Relaxed point defects in Lu2O3 (C2/m)

Each is one defect in a periodic cell, named by the atoms that it adds and removes. Nearby atoms may have rearranged, and its site needn't be the most stable one. Unless it was free, the lattice is the bulk crystal's, which may come from another functional.

One interstitial Ga atom (GaLu30O45, charge +3), loosely relaxed in r2SCAN:
76
Lattice="5.3652 1.6934 8.2721 1.5123 6.7735 -8.2759 -6.8775 8.4668 0.0038" pbc="T T T"
Lu -3.246 11.785 -7.246
Lu 0.715 8.498 -6.696
O -4.096 13.547 -5.987
O 0.579 10.241 -5.464
O 0.582 6.782 -5.438
O -1.822 8.502 -5.179
O -1.962 12.071 -5.22
Lu 2.62 6.742 -4.274
Lu -4.26 11.877 -4.248
Lu -1.129 10.228 -4.079
Lu -1.105 6.793 -4.034
Lu -1.116 13.541 -3.738
O 3.446 8.433 -3.182
O -3.374 10.193 -3.179
O -3.489 13.547 -3.054
O 0.914 3.388 -2.865
O 0.918 6.777 -2.882
O 0.906 10.156 -2.885
O -1.356 8.456 -2.257
O -1.338 11.848 -2.312
O -1.333 15.233 -2.328
O -1.348 5.11 -2.233
Lu 0.771 5.093 -1.585
Lu 0.752 8.456 -1.586
Lu -6.203 10.182 -1.552
Lu 0.731 11.811 -1.534
Lu -2.446 6.778 -1.203
Lu 4.42 8.481 -1.182
Lu -2.408 10.141 -1.153
Lu -2.495 13.539 -1.067
O -4.475 6.771 -0.288
O 2.43 8.491 -0.266
O -4.421 10.17 -0.334
O 2.484 11.844 -0.304
O 2.409 5.059 -0.206
O -0.086 3.398 -0.054
O -0.063 10.153 -0.057
O 0.081 6.784 -0.008
O -6.834 8.484 0.011
O 0.036 13.513 0.018
O 4.424 6.79 0.235
O 4.447 10.153 0.236
O -2.444 11.831 0.253
O -2.514 5.31 0.528
O -2.516 8.259 0.514
Lu -4.76 8.54 1.013
Lu 2.454 6.79 1.148
Lu 2.491 10.171 1.143
Lu 2.471 3.354 1.156
Lu -0.51 5.02 1.409
Lu -0.518 8.538 1.408
Lu 6.081 6.771 1.562
Lu -0.794 11.827 1.583
Ga -2.782 6.781 1.867
O 1.307 1.719 2.304
O 1.31 11.824 2.311
O 1.39 5.099 2.389
O 1.397 8.465 2.367
O -1.094 6.781 2.716
O -0.933 10.085 2.82
O -0.931 13.536 2.844
O 3.533 3.353 3.081
O 3.495 6.78 3.138
O -3.477 8.249 3.052
Lu 1.122 3.391 4.03
Lu 1.115 10.18 4.024
Lu 1.193 6.761 4.061
Lu 4.247 5.056 4.246
Lu -2.639 10.11 4.205
O 1.896 8.485 5.15
O 1.958 5.072 5.168
O -0.572 6.752 5.406
O -0.604 10.186 5.404
O 4.004 3.38 5.928
Lu -0.783 8.488 6.697
Lu 2.988 5.093 7.147

One interstitial Ga atom (GaLu30O45, charge +1), loosely relaxed in r2SCAN:
76
Lattice="5.3652 1.6934 8.2721 1.5123 6.7735 -8.2759 -6.8775 8.4668 0.0038" pbc="T T T"
Lu -3.084 11.857 -7.265
Lu 0.761 8.459 -6.74
O -4.133 13.533 -5.928
O 0.562 10.178 -5.472
O 0.56 6.788 -5.436
O -1.9 8.474 -5.175
O -1.952 11.942 -5.028
Lu 2.634 6.742 -4.273
Lu -4.239 11.849 -4.266
Lu -1.136 6.769 -4.023
Lu -1.132 10.153 -4.041
Lu -1.135 13.536 -3.663
O -3.433 10.148 -3.154
O 3.306 8.463 -3.089
O -3.492 13.525 -3.034
O 0.919 3.358 -2.872
O 0.917 6.743 -2.876
O 0.898 10.19 -2.883
O -1.318 5.052 -2.343
O -1.304 8.48 -2.341
O -1.394 15.244 -2.268
O -1.339 11.878 -2.231
Lu 0.744 5.059 -1.59
Lu 0.777 8.455 -1.626
Lu -6.186 10.16 -1.563
Lu 0.735 11.825 -1.525
Lu 4.386 8.461 -1.167
Lu -2.444 10.185 -1.171
Lu -2.402 6.768 -1.142
Lu -2.522 13.543 -1.034
O -4.452 6.766 -0.439
O -4.455 10.193 -0.325
O 2.453 11.811 -0.3
O 2.386 5.072 -0.212
O 2.408 8.459 -0.248
O 0.009 3.364 -0.013
O -0.021 6.769 -0.033
O -6.807 8.453 0.034
O 0.047 10.174 -0.004
O 0.06 13.546 0.047
O -2.44 4.99 0.215
O -2.44 8.554 0.222
O 4.434 10.13 0.242
O 4.403 6.788 0.269
O -2.47 11.848 0.307
Lu -4.617 8.465 0.993
Lu 2.404 3.351 1.148
Lu 2.44 10.164 1.136
Lu 2.41 6.777 1.164
Lu -0.644 5.016 1.42
Lu -0.617 8.528 1.394
Lu -0.721 11.836 1.53
Lu 6.072 6.76 1.592
Ga -2.877 6.796 2.021
O 1.324 1.661 2.306
O 1.331 8.445 2.347
O 1.34 11.861 2.314
O 1.313 5.106 2.354
O -1.074 6.785 2.809
O -0.956 10.123 2.806
O -0.967 13.499 2.84
O 3.396 3.357 3.138
O 3.489 6.76 3.092
O -3.484 8.376 3.257
Lu 1.102 3.389 4.007
Lu 1.118 6.778 4.041
Lu 1.123 10.147 4.017
Lu 4.223 5.065 4.238
Lu -2.632 10.152 4.228
O 1.891 5.083 5.142
O 1.98 8.46 5.106
O -0.598 10.141 5.406
O -0.586 6.785 5.451
O 4.011 3.338 5.918
Lu -0.859 8.495 6.76
Lu 2.94 5.044 7.102

One interstitial Ga atom (GaLu30O45, charge +2, atomic moments summing to 0.9 μB), loosely relaxed in r2SCAN:
76
Lattice="5.3652 1.6934 8.2721 1.5123 6.7735 -8.2759 -6.8775 8.4668 0.0038" pbc="T T T"
Lu -3.184 11.843 -7.25
Lu 0.741 8.484 -6.705
O -4.144 13.539 -5.946
O 0.586 10.226 -5.466
O 0.577 6.792 -5.433
O -1.839 8.498 -5.182
O -1.965 11.985 -5.121
Lu 2.633 6.757 -4.276
Lu -4.247 11.854 -4.253
Lu -1.121 10.198 -4.055
Lu -1.112 6.788 -4.033
Lu -1.141 13.544 -3.73
O -3.398 10.163 -3.153
O 3.386 8.46 -3.133
O -3.505 13.537 -3.043
O 0.921 3.368 -2.865
O 0.926 6.771 -2.881
O 0.915 10.187 -2.88
O -1.315 5.093 -2.274
O -1.32 8.468 -2.29
O -1.336 11.863 -2.278
O -1.38 15.238 -2.31
Lu 0.79 5.08 -1.601
Lu 0.779 8.467 -1.608
Lu -6.187 10.167 -1.552
Lu 0.74 11.838 -1.535
Lu -2.432 6.777 -1.201
Lu 4.412 8.486 -1.172
Lu -2.41 10.136 -1.143
Lu -2.497 13.532 -1.058
O -4.468 6.767 -0.405
O 2.431 8.496 -0.255
O -4.429 10.164 -0.318
O 2.473 11.85 -0.296
O 2.41 5.052 -0.203
O -0.037 3.381 -0.038
O 0.1 6.785 -0.007
O -6.829 8.461 0.023
O -0.009 10.174 -0.042
O 0.041 13.535 0.028
O 4.41 6.789 0.238
O 4.45 10.16 0.245
O -2.45 11.827 0.276
O -2.465 5.174 0.389
O -2.468 8.391 0.374
Lu -4.704 8.48 1.012
Lu 2.429 6.789 1.143
Lu 2.48 10.183 1.143
Lu 2.452 3.342 1.154
Lu -0.537 5.018 1.399
Lu -0.542 8.542 1.393
Lu 6.049 6.767 1.59
Lu -0.756 11.836 1.558
Ga -2.835 6.783 1.889
O 1.319 1.694 2.305
O 1.326 11.843 2.312
O 1.367 5.114 2.387
O 1.375 8.46 2.362
O -1.132 6.784 2.697
O -0.938 10.105 2.811
O -0.951 13.511 2.848
O 3.465 3.36 3.113
O 3.513 6.772 3.108
O -3.484 8.342 3.155
Lu 1.125 3.402 4.026
Lu 1.12 10.168 4.018
Lu 1.182 6.77 4.05
Lu -2.636 10.136 4.216
Lu 4.238 5.058 4.256
O 1.972 8.477 5.103
O 1.946 5.093 5.172
O -0.585 6.78 5.391
O -0.597 10.159 5.405
O 4.014 3.37 5.935
Lu -0.849 8.489 6.727
Lu 2.981 5.101 7.158
